Relaxed surfaces of Ba2SnO2S2 (I4/mmm)

Miller indices refer to the conventional cell with roughly a = 4.3 Å, c = 15.3 Å. A slab's termination, or an adsorbate's site, needn't be the most stable one. Unless it was free, the lattice is the bulk crystal's, which may come from another functional.

A (001) slab (4 Ba, 4 O, 4 S and 2 Sn atoms), relaxed in r2SCAN+rVV10:
14
Lattice="4.3497 0 0 0 4.3497 0 0 0 28.4614" pbc="T T F"
S 0 0 7.884
Ba 2.175 2.175 8.488
Sn 0 0 10.378
O 2.175 0 10.393
O 0 2.175 10.393
Ba 2.175 2.175 12.355
S 0 0 12.885
S 2.175 2.175 15.576
Ba 0 0 16.106
O 2.175 0 18.068
O 0 2.175 18.068
Sn 2.175 2.175 18.083
Ba 0 0 19.973
S 2.175 2.175 20.578
